Relaxed crystal structures

Bi3AsTe6 (R3m), relaxed in r2SCAN+rVV10:
{"group": "R3m", "cell": {"a": 4.304, "c": 62.139}, "sites": [["Bi", "3a", 0, 0, 0], ["Bi", "3a", 0, 0, 0.1056], ["Bi", "3a", 0, 0, 0.506], ["As", "3a", 0, 0, 0.6049], ["Te", "3a", 0, 0, 0.2009], ["Te", "3a", 0, 0, 0.2998], ["Te", "3a", 0, 0, 0.4107], ["Te", "3a", 0, 0, 0.6952], ["Te", "3a", 0, 0, 0.8058], ["Te", "3a", 0, 0, 0.9148]]}

PbBiSe2F (P4/nmm), relaxed in r2SCAN+rVV10:
{"group": "P4/nmm", "origin": 2, "cell": {"a": 4.142, "c": 14.404}, "sites": [["Pb", "2c", 0.25, 0.25, 0.1036], ["Bi", "2c", 0.25, 0.25, 0.6317], ["F", "2a", 0.75, 0.25, 0], ["Se", "2c", 0.25, 0.25, 0.3948], ["Se", "2c", 0.25, 0.25, 0.8142]]}

BiSnSe2F (P4/nmm), relaxed in r2SCAN+rVV10:
{"group": "P4/nmm", "origin": 2, "cell": {"a": 4.109, "c": 14.212}, "sites": [["Sn", "2c", 0.25, 0.25, 0.103], ["Bi", "2c", 0.25, 0.25, 0.6332], ["F", "2a", 0.75, 0.25, 0], ["Se", "2c", 0.25, 0.25, 0.3942], ["Se", "2c", 0.25, 0.25, 0.8189]]}
